Relaxed crystal structures

NaBH4 (F-43m), relaxed in r2SCAN:
{"group": "F-43m", "cell": {"a": 6.253}, "sites": [["Na", "4a", 0, 0, 0], ["B", "4c", 0.25, 0.25, 0.25], ["H", "16e", 0.3625, 0.3625, 0.3625]]}

NaHS (Cc), relaxed in r2SCAN:
{"group": "Cc", "cell": {"a": 6.053, "b": 6.002, "c": 7.27, "beta": 91.39}, "sites": [["Na", "4a", 0, 0.4922, 0.25], ["S", "4a", 0.2643, 0.2636, 0.0004], ["H", "4a", 0.4204, 0.423, 0.0123]]}

NaBH4 (Ama2), relaxed in r2SCAN:
{"group": "Ama2", "cell": {"a": 7.423, "b": 7.318, "c": 4.452}, "sites": [["Na", "4a", 0, 0, 0], ["B", "4b", 0.25, 0.261, 0.2335], ["H", "4b", 0.25, 0.3157, 0.4921], ["H", "4b", 0.25, 0.0951, 0.2526], ["H", "8c", 0.116, 0.3142, 0.099]]}

NaHS (Imm2), relaxed in r2SCAN:
{"group": "Imm2", "cell": {"a": 5.701, "b": 4.814, "c": 3.825}, "sites": [["Na", "2a", 0, 0, 0], ["S", "2b", 0, 0.5, 0.458], ["H", "2b", 0, 0.5, 0.8091]]}

NaHS (R3m), relaxed in r2SCAN:
{"group": "R3m", "cell": {"a": 4.433, "c": 8.963}, "sites": [["Na", "3a", 0, 0, 0], ["S", "3a", 0, 0, 0.5087], ["H", "3a", 0, 0, 0.3585]]}

NaHSe (Ama2), relaxed in r2SCAN:
{"group": "Ama2", "cell": {"a": 15.823, "b": 4.355, "c": 7.667}, "sites": [["Na", "8c", 0.1254, 0.0001, 0], ["Se", "4a", 0, 0, 0.5032], ["Se", "4b", 0.25, 0.252, 0.2494], ["H", "4a", 0, 0, 0.695], ["H", "4b", 0.25, 0.5364, 0.146]]}
